Relaxed structures from a DFT study of these cases:
- Mo(CO)6 adsorbed on a full inhibitor layer of isopropanol (bound by iPrOH → C3H7O* + ½ H2; 4.0 per nm²) on bare W(110)
- the reaction Mo(CO)6 → Mo(CO)6* (between the inhibitors) at a full inhibitor layer of isopropanol (bound by iPrOH → C3H7O* + ½ H2; 4.0 per nm²) on bare W(110)
- the reaction [C3H7O]* + Mo(CO)6 → [C3H7O]Mo(CO)5* + CO at a full inhibitor layer of isopropanol (bound by iPrOH → C3H7O* + ½ H2; 4.0 per nm²) on bare W(110)
- Mo(CO)6 adsorbed on a full inhibitor layer of isopropanol (bound by iPrOH → C3H7O* + ½ H2; 4.0 per nm²), less one molecule per cell, on bare W(110)
- the reaction [C3H7O]* + Mo(CO)6 → [C3H7O]Mo(CO)5* + CO at a full inhibitor layer of isopropanol (bound by iPrOH → C3H7O* + ½ H2; 4.0 per nm²), less one molecule per cell, on bare W(110)
- the reaction Mo(CO)6 → Mo(CO)6* (between the inhibitors) at a full inhibitor layer of isopropanol (bound by iPrOH → C3H7O* + ½ H2; 4.0 per nm²), less one molecule per cell, on bare W(110)

They can include metastable forms and reference structures, such as a clean host or a free molecule. Learned potentials proposed many of the starting structures, and made any amorphous part.

A slab (C24H42MoO12W84), relaxed in r2SCAN+rVV10 with the first 42 atoms held:
163
Lattice="12.9382 0 0 -5.9863 11.47 0 0 0 30" pbc="T T F"
W 3.862 0.273 6
W 11.586 0.819 6
W 6.373 1.365 6
W 1.159 1.912 6
W 8.883 2.458 6
W 3.669 3.004 6
W -1.545 3.55 6
W 6.179 4.096 6
W 0.965 4.643 6
W 8.69 5.189 6
W 3.476 5.735 6
W -1.738 6.281 6
W 5.986 6.827 6
W 0.772 7.374 6
W 8.497 7.92 6
W 3.283 8.466 6
W -1.931 9.012 6
W 5.793 9.558 6
W 0.579 10.104 6
W -4.635 10.651 6
W 3.09 11.197 6
W 0 0 8.235
W 7.724 0.546 8.235
W 2.51 1.092 8.235
W 10.235 1.639 8.235
W 5.021 2.185 8.235
W -0.193 2.731 8.235
W 7.531 3.277 8.235
W 2.317 3.823 8.235
W 10.042 4.37 8.235
W 4.828 4.916 8.235
W -0.386 5.462 8.235
W 7.338 6.008 8.235
W 2.124 6.554 8.235
W -3.09 7.101 8.235
W 4.635 7.647 8.235
W -0.579 8.193 8.235
W 7.145 8.739 8.235
W 1.931 9.285 8.235
W -3.283 9.832 8.235
W 4.441 10.378 8.235
W -0.772 10.924 8.235
W 3.868 0.282 10.458
W 11.584 0.825 10.452
W 6.365 1.359 10.485
W 1.153 1.899 10.481
W 8.887 2.465 10.457
W 3.667 2.994 10.493
W -1.545 3.553 10.486
W 6.172 4.087 10.488
W 0.961 4.632 10.471
W 8.684 5.177 10.456
W 3.483 5.739 10.467
W -1.736 6.278 10.486
W 5.974 6.82 10.463
W 0.779 7.369 10.452
W 8.493 7.916 10.47
W 3.286 8.464 10.488
W -1.926 9.009 10.498
W 5.789 9.559 10.484
W 0.57 10.088 10.475
W -4.635 10.657 10.498
W 3.083 11.189 10.466
W 7.713 0.508 12.597
W 10.172 1.578 12.599
W -0.279 2.762 12.648
W 2.291 3.804 12.612
W -0.369 5.551 12.645
W 7.336 6.008 12.594
W 2.103 6.477 12.603
W 1.999 9.222 12.647
W -3.256 9.873 12.569
W 4.505 10.435 12.633
W 12.909 0.029 12.702
W 2.493 1.126 12.709
W 4.958 2.072 12.667
W 7.553 3.297 12.668
W 9.969 4.374 12.678
W 4.841 4.94 12.686
W -3.144 7.079 12.652
W 4.658 7.596 12.696
W -0.531 8.177 12.705
W 7.149 8.687 12.65
W -0.748 10.927 12.688
O 5.838 3.393 14.075
O -1.23 4.241 14.075
O -4.045 8.588 14.056
O 3.717 9.147 14.113
O -0.917 9.49 14.334
O 1.281 0.371 14.365
H 0.543 2.123 15.115
H 0.725 10.305 15.215
C 0.964 1.18 15.511
H 6.461 1.231 15.491
C 5.886 3.308 15.536
C -1.408 4.511 15.504
H -1.962 5.45 15.519
H -2.213 7.57 15.533
H 0.83 7.833 15.498
C -4.039 8.681 15.522
H 6.869 9.311 15.527
C 4.091 9.37 15.516
C -0.163 9.744 15.541
H 5.142 9.651 15.454
H 3.344 11.391 15.48
H 2.964 1.962 15.631
H 9.704 3.393 15.643
H 0.522 5.443 15.609
H 7.812 2.355 15.655
H 7.381 4.834 15.734
H 5.721 5.451 15.742
H -3.638 9.674 15.746
H 11.988 0.237 15.787
H 4.853 3.113 15.839
H 4.551 7.29 15.773
H 7.085 7.566 15.752
H 4.612 0.006 15.916
H 11.157 2.437 15.948
H 9.276 6.623 15.929
C 6.78 2.164 15.959
C 7.482 8.551 16.008
C 10.692 3.411 16.109
C 6.363 4.634 16.082
O 3.048 4.917 16.119
C -3.163 7.586 16.066
C 3.333 10.518 16.139
H 0.495 3.793 16.247
C -0.072 4.721 16.174
C 0.281 8.459 16.208
C 2.224 1.495 16.288
H 2.921 7.738 16.296
C 3.96 8.067 16.266
C -0.067 0.493 16.379
H 2.3 10.256 16.361
C -0.989 10.614 16.464
H -0.565 7.891 16.593
H 2.65 0.582 16.71
H -5.639 11.055 16.82
H -1.829 10.053 16.878
H 6.742 2.052 17.045
H 1.996 2.176 17.112
H -2.977 7.736 17.133
H 0.93 8.694 17.054
H 7.431 8.683 17.093
H 3.824 10.788 17.078
H -0.37 1.155 17.194
H 10.579 3.574 17.184
H 6.366 4.606 17.175
H -0.239 5.11 17.183
C 3.076 4.909 17.258
H 4.324 8.195 17.289
H -0.378 10.973 17.296
O 4.793 2.106 19.008
C 4.218 3.086 19.132
O 5.859 6.558 19.238
Mo 3.164 4.841 19.309
C 4.902 5.935 19.261
O 0.429 3.189 19.394
C 1.408 3.777 19.361
C 2.098 6.593 19.419
O 1.504 7.567 19.472
C 3.284 4.74 21.357
O 3.355 4.679 22.495

A slab (C24H42MoO12W84), relaxed in r2SCAN+rVV10 with the first 42 atoms held:
163
Lattice="12.9382 0 0 -5.9863 11.47 0 0 0 30" pbc="T T F"
W 3.862 0.273 6
W 11.586 0.819 6
W 6.373 1.365 6
W 1.159 1.912 6
W 8.883 2.458 6
W 3.669 3.004 6
W -1.545 3.55 6
W 6.179 4.096 6
W 0.965 4.643 6
W 8.69 5.189 6
W 3.476 5.735 6
W -1.738 6.281 6
W 5.986 6.827 6
W 0.772 7.374 6
W 8.497 7.92 6
W 3.283 8.466 6
W -1.931 9.012 6
W 5.793 9.558 6
W 0.579 10.104 6
W -4.635 10.651 6
W 3.09 11.197 6
W 0 0 8.235
W 7.724 0.546 8.235
W 2.51 1.092 8.235
W 10.235 1.639 8.235
W 5.021 2.185 8.235
W -0.193 2.731 8.235
W 7.531 3.277 8.235
W 2.317 3.823 8.235
W 10.042 4.37 8.235
W 4.828 4.916 8.235
W -0.386 5.462 8.235
W 7.338 6.008 8.235
W 2.124 6.554 8.235
W -3.09 7.101 8.235
W 4.635 7.647 8.235
W -0.579 8.193 8.235
W 7.145 8.739 8.235
W 1.931 9.285 8.235
W -3.283 9.832 8.235
W 4.441 10.378 8.235
W -0.772 10.924 8.235
W 3.869 0.282 10.458
W 11.584 0.825 10.452
W 6.365 1.359 10.485
W 1.153 1.898 10.48
W 8.887 2.464 10.457
W 3.666 2.994 10.492
W -1.544 3.553 10.486
W 6.172 4.087 10.487
W 0.961 4.632 10.471
W 8.685 5.177 10.456
W 3.483 5.739 10.467
W -1.736 6.278 10.487
W 5.974 6.82 10.463
W 0.779 7.369 10.452
W 8.494 7.916 10.47
W 3.285 8.464 10.488
W -1.927 9.009 10.499
W 5.789 9.559 10.485
W 0.57 10.088 10.475
W -4.635 10.656 10.499
W 3.083 11.188 10.467
W 7.713 0.509 12.598
W 10.172 1.578 12.6
W -0.279 2.762 12.648
W 2.291 3.804 12.612
W -0.369 5.552 12.646
W 7.336 6.007 12.594
W 2.103 6.477 12.604
W 1.998 9.222 12.648
W -3.256 9.873 12.57
W 4.506 10.436 12.634
W 12.909 0.028 12.703
W 2.493 1.126 12.709
W 4.958 2.073 12.667
W 7.552 3.298 12.668
W 9.969 4.373 12.677
W 4.839 4.94 12.685
W -3.144 7.078 12.652
W 4.658 7.593 12.695
W -0.531 8.178 12.707
W 7.149 8.687 12.651
W -0.749 10.928 12.688
O 5.834 3.4 14.073
O -1.228 4.238 14.074
O -4.043 8.586 14.056
O 3.718 9.145 14.11
O -0.926 9.494 14.334
O 1.284 0.371 14.367
H 0.53 2.117 15.116
H 0.724 10.297 15.21
C 0.966 1.182 15.512
H 6.475 1.246 15.487
C 5.88 3.318 15.535
C -1.412 4.495 15.504
H -1.983 5.424 15.526
H -2.221 7.539 15.53
H 0.776 7.817 15.514
C -4.033 8.675 15.521
H 6.889 9.343 15.536
C 4.084 9.353 15.517
H 5.141 9.612 15.466
C -0.172 9.75 15.541
H 3.387 11.392 15.488
H 2.954 1.998 15.615
H 9.721 3.342 15.63
H 0.498 5.463 15.622
H 7.813 2.383 15.668
H 7.367 4.851 15.739
H 5.704 5.46 15.733
H 7.071 7.591 15.744
H -3.616 9.661 15.748
H 12.009 0.206 15.811
H 4.847 3.116 15.835
H 4.509 7.266 15.773
H 4.625 0.031 15.897
H 11.19 2.411 15.934
H 9.254 6.609 15.915
C 6.78 2.18 15.961
C 7.487 8.567 16.009
C 10.707 3.375 16.1
C 6.346 4.648 16.081
O 3.037 4.915 16.124
C -3.173 7.565 16.061
C 3.342 10.513 16.138
H 0.505 3.804 16.235
C -0.081 4.722 16.177
C 0.254 8.467 16.223
C 2.228 1.516 16.277
H 2.877 7.734 16.266
C 3.921 8.049 16.258
H 2.299 10.274 16.335
C -0.047 0.485 16.393
C -0.988 10.64 16.453
H -0.597 7.927 16.634
H 2.673 0.611 16.692
H -5.6 11.061 16.842
H -1.837 10.092 16.87
H 6.733 2.063 17.047
H 1.996 2.192 17.105
H -2.988 7.705 17.129
H 0.925 8.703 17.052
H 7.44 8.691 17.095
H 3.821 10.761 17.089
H -0.357 1.152 17.202
H 10.586 3.53 17.175
H 6.342 4.623 17.174
H -0.254 5.093 17.191
C 3.064 4.907 17.263
H 4.266 8.167 17.289
H -0.375 10.997 17.284
O 4.795 2.116 19.018
C 4.212 3.091 19.141
Mo 3.147 4.839 19.314
C 4.876 5.947 19.278
O 5.83 6.575 19.257
O 0.423 3.168 19.394
C 1.398 3.763 19.366
C 2.063 6.58 19.423
O 1.459 7.549 19.474
C 3.262 4.738 21.362
O 3.328 4.678 22.501

A slab (C24H42MoO12W84), relaxed in r2SCAN+rVV10 with the first 42 atoms held:
163
Lattice="12.9382 0 0 -5.9863 11.47 0 0 0 30" pbc="T T F"
W 3.862 0.273 6
W 11.586 0.819 6
W 6.373 1.365 6
W 1.159 1.912 6
W 8.883 2.458 6
W 3.669 3.004 6
W -1.545 3.55 6
W 6.179 4.096 6
W 0.965 4.643 6
W 8.69 5.189 6
W 3.476 5.735 6
W -1.738 6.281 6
W 5.986 6.827 6
W 0.772 7.374 6
W 8.497 7.92 6
W 3.283 8.466 6
W -1.931 9.012 6
W 5.793 9.558 6
W 0.579 10.104 6
W -4.635 10.651 6
W 3.09 11.197 6
W 0 0 8.235
W 7.724 0.546 8.235
W 2.51 1.092 8.235
W 10.235 1.639 8.235
W 5.021 2.185 8.235
W -0.193 2.731 8.235
W 7.531 3.277 8.235
W 2.317 3.823 8.235
W 10.042 4.37 8.235
W 4.828 4.916 8.235
W -0.386 5.462 8.235
W 7.338 6.008 8.235
W 2.124 6.554 8.235
W -3.09 7.101 8.235
W 4.635 7.647 8.235
W -0.579 8.193 8.235
W 7.145 8.739 8.235
W 1.931 9.285 8.235
W -3.283 9.832 8.235
W 4.441 10.378 8.235
W -0.772 10.924 8.235
W 8.688 5.195 10.432
W 5.973 6.818 10.45
W 0.555 10.114 10.436
W 3.104 11.208 10.448
W 3.868 0.282 10.456
W 11.569 0.812 10.46
W 6.368 1.382 10.489
W 1.167 1.907 10.475
W 8.884 2.458 10.451
W 3.667 2.991 10.478
W -1.533 3.561 10.497
W 6.161 4.087 10.468
W 0.97 4.655 10.503
W 3.461 5.724 10.486
W -1.731 6.286 10.505
W 0.769 7.371 10.514
W 8.486 7.922 10.47
W 3.307 8.448 10.483
W -1.94 8.988 10.485
W 5.791 9.558 10.484
W -4.637 10.661 10.476
W 1.965 9.434 12.534
W 7.694 0.631 12.639
W 10.147 1.519 12.646
W -0.293 2.673 12.601
W 7.542 3.358 12.613
W 9.95 4.313 12.62
W 4.831 4.957 12.629
W 7.335 6.012 12.57
W 7.215 8.687 12.62
W -3.184 9.869 12.573
W -0.8 10.896 12.606
W 2.495 1.109 12.698
W 4.931 2.134 12.732
W 2.257 3.78 12.731
W -3.076 6.994 12.736
W 4.68 7.608 12.727
W 4.555 10.391 12.711
W 6.954 11.45 12.674
W 2.153 6.617 12.807
W -0.514 8.224 12.787
W -0.37 5.423 12.858
O 5.873 3.531 14.037
O -4.136 8.75 14.048
O 6.102 0.654 14.104
O -1.424 3.906 14.099
C 1.336 5.18 14.174
C -1.374 6.884 14.192
C 1.485 8.212 14.188
O 1.278 0.349 14.332
O 4.555 8.955 14.281
O 2.01 9.337 14.591
O 1.908 4.085 14.709
O -2.59 6.625 14.687
H 9.251 2.648 15.039
H 0.307 1.982 15.076
H 10.727 1.654 15.173
H 6.888 5.646 15.16
H 8.363 0.196 15.338
H 0.177 10.501 15.342
Mo 0.455 6.84 15.428
H -2.52 10.31 15.428
C 6.224 0.11 15.492
C 0.814 1.095 15.485
C -1.873 3.748 15.52
C 6.012 3.725 15.488
H 8.083 4.381 15.452
C -4.2 9.002 15.497
H -4.894 9.834 15.55
C 10.186 2.523 15.587
H 4.279 4.993 15.564
H 5.252 6.799 15.6
H 6.079 11.265 15.556
H 4.188 0.658 15.748
H 2.7 2.039 15.721
C 7.095 4.741 15.742
H 10.489 4.658 15.693
H 7.274 7.465 15.742
C 4.945 8.918 15.674
H 6.012 9.16 15.686
H 6.328 2.754 15.859
H 3.949 3.317 15.934
H -2.113 8.668 15.933
C 7.575 0.468 16.043
C -2.862 9.453 16.006
H 4.148 10.9 15.996
H 0.205 3.978 16.114
C 4.679 4.108 16.064
H 3.651 7.291 16.153
C 4.715 7.528 16.204
C 8.17 7.821 16.241
C 12.768 0.247 16.254
C 1.961 1.542 16.343
H 7.65 1.532 16.265
H 8.887 7.01 16.326
C 5.085 0.576 16.353
C -0.738 3.635 16.521
C 4.18 9.932 16.493
H 9.952 2.28 16.627
C 0.632 8.339 16.712
H 3.161 9.597 16.658
H 5.27 1.536 16.832
H 7.112 5.023 16.798
C 1.608 5.896 16.763
C -0.986 6.558 16.781
H -5.651 10.934 16.821
H 2.414 0.69 16.852
H -0.616 2.612 16.852
H 12.201 0.833 16.975
H 1.749 11.384 16.968
H 1.621 2.254 17.096
H 4.774 4.327 17.129
H -2.961 9.748 17.054
H -1.078 11.31 17.138
H 5.05 7.451 17.241
H 7.886 8.148 17.246
H -0.971 4.226 17.404
O 0.725 9.157 17.524
H 4.678 10.056 17.458
O 2.189 5.335 17.584
O -1.786 6.542 17.616

A slab (C24H42MoO12W84), relaxed in r2SCAN+rVV10 with the first 42 atoms held:
163
Lattice="12.9382 0 0 -5.9863 11.47 0 0 0 30" pbc="T T F"
W 3.862 0.273 6
W 11.586 0.819 6
W 6.373 1.365 6
W 1.159 1.912 6
W 8.883 2.458 6
W 3.669 3.004 6
W -1.545 3.55 6
W 6.179 4.096 6
W 0.965 4.643 6
W 8.69 5.189 6
W 3.476 5.735 6
W -1.738 6.281 6
W 5.986 6.827 6
W 0.772 7.374 6
W 8.497 7.92 6
W 3.283 8.466 6
W -1.931 9.012 6
W 5.793 9.558 6
W 0.579 10.104 6
W -4.635 10.651 6
W 3.09 11.197 6
W 0 0 8.235
W 7.724 0.546 8.235
W 2.51 1.092 8.235
W 10.235 1.639 8.235
W 5.021 2.185 8.235
W -0.193 2.731 8.235
W 7.531 3.277 8.235
W 2.317 3.823 8.235
W 10.042 4.37 8.235
W 4.828 4.916 8.235
W -0.386 5.462 8.235
W 7.338 6.008 8.235
W 2.124 6.554 8.235
W -3.09 7.101 8.235
W 4.635 7.647 8.235
W -0.579 8.193 8.235
W 7.145 8.739 8.235
W 1.931 9.285 8.235
W -3.283 9.832 8.235
W 4.441 10.378 8.235
W -0.772 10.924 8.235
W 8.877 2.455 10.441
W 8.686 5.205 10.435
W 3.483 5.719 10.449
W -1.947 9.006 10.438
W 3.869 0.285 10.468
W 11.568 0.814 10.45
W 6.376 1.377 10.505
W 1.165 1.908 10.491
W 3.662 2.982 10.471
W -1.532 3.571 10.481
W 6.167 4.088 10.472
W 0.974 4.649 10.496
W -1.735 6.29 10.468
W 5.995 6.85 10.463
W 0.773 7.371 10.478
W 8.496 7.933 10.476
W 3.294 8.459 10.506
W 5.796 9.566 10.511
W 0.571 10.121 10.453
W -4.645 10.652 10.516
W 3.084 11.178 10.47
W 10.157 1.548 12.592
W -0.324 2.709 12.611
W 7.607 3.348 12.607
W 9.993 4.303 12.61
W 4.879 4.889 12.573
W 7.378 6.062 12.59
W -0.556 8.305 12.607
W -3.213 9.869 12.606
W -0.788 10.907 12.616
W -0.007 0.116 12.719
W 7.743 0.531 12.671
W 2.514 1.128 12.723
W 4.946 2.147 12.744
W 2.195 6.496 12.666
W -3.035 6.996 12.706
W 4.698 7.632 12.715
W 1.945 9.267 12.737
W 4.5 10.425 12.687
W 2.279 3.782 12.757
W 7.162 8.704 12.768
W -0.357 5.49 12.857
O 5.946 3.57 14.023
O 6.089 0.741 14.065
O -1.397 4.057 14.13
C 1.29 5.231 14.117
C -1.33 7.045 14.113
C 2.676 8.027 14.14
O 5.409 9.002 14.186
O -4.284 9.165 14.208
O 1.209 0.494 14.374
O 3.551 7.046 14.381
O 1.913 4.236 14.747
O -2.55 6.933 14.671
H 6.894 5.873 14.912
H 0.368 2.232 15.062
H 8.373 0.188 15.218
H 9.269 2.955 15.153
Mo 0.601 7.312 15.17
H 8.164 4.672 15.252
C 6.122 3.933 15.437
H -2.489 10.685 15.429
H 0.116 10.675 15.372
H 4.227 10.97 15.433
C 6.244 0.28 15.474
C 0.819 1.328 15.499
H 10.673 1.94 15.469
C 7.173 5.01 15.548
H 4.39 5.211 15.503
H 2.757 2.177 15.646
C -1.84 4.048 15.555
H -2.382 4.992 15.65
C -4.122 9.327 15.645
H 11.962 0.196 15.7
H -1.994 9.008 15.7
C 5.333 9.13 15.674
H 4.288 1.046 15.822
C 10.173 2.872 15.757
C 7.643 0.585 15.928
H 6.496 3.029 15.911
H 4.06 3.541 15.923
H 5.655 6.999 15.911
H 7.566 7.613 15.914
H 6.296 9.573 15.907
H -4.798 10.142 15.882
H 7.802 1.658 16.019
C 4.794 4.335 16.015
H 3.251 9.592 15.952
C -2.723 9.769 15.969
C 4.222 10.072 16.056
H 0.159 4.563 16.228
C -0.199 0.597 16.342
C 2.017 1.734 16.308
C 5.196 0.86 16.383
C 5.183 7.825 16.427
C 8.408 8.085 16.405
C 0.688 8.819 16.433
C 1.824 6.452 16.479
H -3.717 7.369 16.471
C -0.706 4.003 16.554
H 7.219 5.386 16.573
C -0.663 6.923 16.605
H 4.141 7.571 16.587
H 2.44 0.873 16.827
H 9.897 2.797 16.813
H -0.401 2.99 16.767
H 7.816 0.122 16.9
H 5.511 1.784 16.863
H -5.726 11.262 16.916
H 1.737 2.488 17.045
H -2.652 9.957 17.044
H 12.27 1.259 17.068
H 4.905 4.586 17.073
H 4.354 10.374 17.099
H 4.976 0.139 17.17
O 2.383 5.89 17.316
H 5.664 7.936 17.402
H 8.104 8.368 17.416
O 0.728 9.51 17.369
H -1.066 4.437 17.487
O -1.391 6.846 17.504

A slab (C23H42MoO11W84), relaxed in r2SCAN+rVV10 with the first 42 atoms held:
161
Lattice="12.9382 0 0 -5.9863 11.47 0 0 0 30" pbc="T T F"
W 3.862 0.273 6
W 11.586 0.819 6
W 6.373 1.365 6
W 1.159 1.912 6
W 8.883 2.458 6
W 3.669 3.004 6
W -1.545 3.55 6
W 6.179 4.096 6
W 0.965 4.643 6
W 8.69 5.189 6
W 3.476 5.735 6
W -1.738 6.281 6
W 5.986 6.827 6
W 0.772 7.374 6
W 8.497 7.92 6
W 3.283 8.466 6
W -1.931 9.012 6
W 5.793 9.558 6
W 0.579 10.104 6
W -4.635 10.651 6
W 3.09 11.197 6
W 0 0 8.235
W 7.724 0.546 8.235
W 2.51 1.092 8.235
W 10.235 1.639 8.235
W 5.021 2.185 8.235
W -0.193 2.731 8.235
W 7.531 3.277 8.235
W 2.317 3.823 8.235
W 10.042 4.37 8.235
W 4.828 4.916 8.235
W -0.386 5.462 8.235
W 7.338 6.008 8.235
W 2.124 6.554 8.235
W -3.09 7.101 8.235
W 4.635 7.647 8.235
W -0.579 8.193 8.235
W 7.145 8.739 8.235
W 1.931 9.285 8.235
W -3.283 9.832 8.235
W 4.441 10.378 8.235
W -0.772 10.924 8.235
W 0.776 7.36 10.446
W 3.084 11.201 10.446
W 3.862 0.285 10.458
W 11.596 0.828 10.48
W 6.368 1.358 10.51
W 1.137 1.905 10.484
W 8.876 2.455 10.477
W 3.671 3.002 10.48
W -1.543 3.566 10.481
W 6.176 4.084 10.489
W 0.966 4.627 10.468
W 8.69 5.187 10.468
W 3.493 5.774 10.46
W -1.734 6.272 10.49
W 5.982 6.826 10.45
W 8.501 7.922 10.479
W 3.282 8.472 10.465
W -1.928 9.014 10.486
W 5.782 9.541 10.486
W 0.584 10.107 10.481
W -4.635 10.664 10.476
W 10.18 1.641 12.56
W 2.324 3.839 12.572
W 4.85 4.956 12.626
W 7.35 6.075 12.599
W 2.125 6.528 12.579
W 7.075 8.756 12.591
W 1.971 9.279 12.556
W 4.425 10.406 12.6
W 2.561 1.058 12.65
W -0.146 2.704 12.722
W 7.588 3.366 12.652
W 10.048 4.352 12.703
W -0.338 5.458 12.664
W -3.154 7.1 12.669
W -0.541 8.112 12.679
W -3.288 9.809 12.655
W -0.768 10.864 12.718
W 6.896 11.448 12.694
W 7.75 0.54 12.778
W 5.011 2.154 12.785
W 4.637 7.626 13
O 5.85 3.629 14.032
C 4.09 1.081 14.314
O 0.019 1.353 14.292
O -1.342 4.562 14.26
O -3.306 8.445 14.283
C -0.607 9.66 14.342
O 2.849 1 14.7
O 7.844 0.701 14.789
O -0.594 8.511 14.827
H 9.778 1.319 14.919
O 4.56 7.732 14.859
H 4.314 10.472 14.865
H 7.675 8.561 14.962
H -2.193 6.16 15.171
H 3.842 4.563 15.435
H 6.505 5.799 15.379
H 0.288 6.342 15.372
C -4.232 8.46 15.386
C 9.067 0.706 15.524
C 5.84 3.746 15.493
C -1.592 5.311 15.503
H 2.443 6.3 15.506
Mo 5.778 0.187 15.618
H 0.76 3.472 15.578
H 7.781 4.593 15.559
H 8.73 6.319 15.557
C -0.3 1.594 15.681
H 11.628 2.018 15.671
H 2.814 10.051 15.73
H -3.912 10.56 15.682
C 3.628 10.774 15.679
H 6.286 2.803 15.808
H 3.92 2.87 15.917
H 9.733 3.952 15.898
C 6.771 4.857 15.873
H 6.382 10.928 15.898
C 4.422 3.831 16.004
C -0.334 5.864 16.129
C 4.275 7.205 16.149
C 0.692 2.599 16.229
H 4.77 6.238 16.192
C 8.792 7.196 16.194
H 2.234 7.925 16.184
C -3.865 9.628 16.239
H 1.674 2.137 16.303
C 2.786 6.991 16.284
C 10.553 4.431 16.437
C 12.675 0.319 16.494
H -2.84 9.47 16.575
H 4.228 10.698 16.582
H 0.246 5.107 16.651
H -3.201 7.183 16.74
C 4.203 0.156 16.753
H 8.439 2.348 16.799
H -0.612 6.642 16.844
C 0.354 10.207 16.804
H 0.741 0.152 16.87
C 8.948 1.388 16.873
H -1.754 3.656 16.869
H 7.978 7.17 16.92
H 5.854 8.446 16.948
H 6.769 5.007 16.955
H 4.425 4.117 17.058
H -4.505 9.692 17.119
C 6.069 1.357 17.167
H 0.385 2.923 17.227
C 4.872 8.072 17.246
H 9.954 1.568 17.257
H 10.138 5.018 17.257
H 2.547 6.556 17.257
H 12.008 0.407 17.355
H 4.229 8.916 17.491
O 0.566 9.328 17.527
O 3.389 0.322 17.564
H 8.424 0.761 17.594
H 4.992 7.472 18.15
O 6.089 1.949 18.167

A slab (C21H35MoO11W84), relaxed in r2SCAN+rVV10 with the first 42 atoms held:
152
Lattice="12.9382 0 0 -5.9863 11.47 0 0 0 30" pbc="T T F"
W 3.862 0.273 6
W 11.586 0.819 6
W 6.373 1.365 6
W 1.159 1.912 6
W 8.883 2.458 6
W 3.669 3.004 6
W -1.545 3.55 6
W 6.179 4.096 6
W 0.965 4.643 6
W 8.69 5.189 6
W 3.476 5.735 6
W -1.738 6.281 6
W 5.986 6.827 6
W 0.772 7.374 6
W 8.497 7.92 6
W 3.283 8.466 6
W -1.931 9.012 6
W 5.793 9.558 6
W 0.579 10.104 6
W -4.635 10.651 6
W 3.09 11.197 6
W 0 0 8.235
W 7.724 0.546 8.235
W 2.51 1.092 8.235
W 10.235 1.639 8.235
W 5.021 2.185 8.235
W -0.193 2.731 8.235
W 7.531 3.277 8.235
W 2.317 3.823 8.235
W 10.042 4.37 8.235
W 4.828 4.916 8.235
W -0.386 5.462 8.235
W 7.338 6.008 8.235
W 2.124 6.554 8.235
W -3.09 7.101 8.235
W 4.635 7.647 8.235
W -0.579 8.193 8.235
W 7.145 8.739 8.235
W 1.931 9.285 8.235
W -3.283 9.832 8.235
W 4.441 10.378 8.235
W -0.772 10.924 8.235
W 3.865 0.278 10.458
W 11.58 0.819 10.457
W 6.369 1.362 10.488
W 1.155 1.892 10.478
W 8.885 2.465 10.463
W 3.665 2.998 10.485
W -1.545 3.546 10.486
W 6.173 4.092 10.486
W 0.961 4.632 10.473
W 8.684 5.177 10.457
W 3.476 5.744 10.465
W -1.742 6.263 10.476
W 5.98 6.821 10.461
W 0.773 7.384 10.464
W 8.498 7.916 10.476
W 3.281 8.469 10.487
W -1.93 9.016 10.483
W 5.79 9.557 10.487
W 0.572 10.105 10.464
W -4.639 10.652 10.497
W 3.085 11.184 10.479
W 7.737 0.529 12.598
W 10.176 1.574 12.617
W 4.955 2.116 12.639
W -0.275 2.752 12.646
W 2.285 3.799 12.613
W 7.341 6.01 12.594
W 2.096 6.461 12.615
W -0.521 8.175 12.605
W -3.196 9.856 12.598
W 12.915 0.001 12.693
W 2.5 1.129 12.695
W 7.548 3.295 12.686
W 9.966 4.373 12.675
W 4.827 4.951 12.678
W -0.376 5.525 12.651
W -3.121 7.08 12.659
W 4.669 7.598 12.681
W 7.16 8.688 12.666
W 1.944 9.232 12.675
W 4.5 10.424 12.652
W -0.753 10.927 12.712
O 5.771 3.449 14.063
O -1.239 4.2 14.072
O -3.999 8.585 14.073
O 3.672 9.057 14.058
O 1.317 0.298 14.318
O -0.698 11.035 15.103
H 0.45 1.923 15.199
C 0.968 1.005 15.523
C 5.657 3.319 15.525
C -1.409 4.365 15.52
H 3.49 6.885 15.532
C -3.882 8.675 15.531
H -1.716 8.686 15.535
C 3.784 9.019 15.517
H 2.829 2.067 15.643
H 9.898 2.966 15.571
H 3.912 4.576 15.586
H -2.09 5.217 15.608
H -2.45 7.09 15.605
H 7.552 2.306 15.703
H 5.083 2.398 15.691
H 0.327 5.622 15.719
H 6.947 8.301 15.748
H 4.862 8.962 15.706
H 3.71 11.174 15.694
H 5.447 5.431 15.828
H 2.016 7.829 15.799
H -3.949 9.744 15.751
H 6.116 11.328 15.754
H 11.466 2.247 15.946
H 7.637 4.069 15.864
H 7.966 6.863 15.912
H 2.149 10.362 15.89
H 0.647 3.909 16.01
C 3.087 7.776 16.02
C -2.546 8.118 15.96
C 10.851 3.136 16.08
C 7.041 3.185 16.108
C 4.899 4.511 16.054
C 7.895 7.93 16.147
C 3.22 10.287 16.105
C -0.083 4.708 16.157
C 2.226 1.395 16.262
C -0.638 11.1 16.254
C 0.025 0.16 16.357
H 2.82 0.506 16.485
H -5.465 10.734 16.732
H -2.472 8.115 17.049
H 10.658 3.273 17.147
H 4.771 4.431 17.134
H 3.22 7.681 17.1
H -0.33 0.731 17.219
H 1.981 1.897 17.201
H 6.982 3.093 17.195
H -0.224 4.864 17.229
H 7.9 8.058 17.232
H 3.367 10.269 17.186
O 0.507 8.049 18.154
C 0.177 9.141 18.191
C 7.367 0.435 18.314
Mo -0.504 11.079 18.325
O 8.383 0.95 18.403
C -2.425 10.402 18.522
C 4.734 1.499 18.56
O -3.504 10.063 18.696
O 4.306 2.54 18.762
C -0.325 10.935 20.355
O -0.213 10.842 21.489
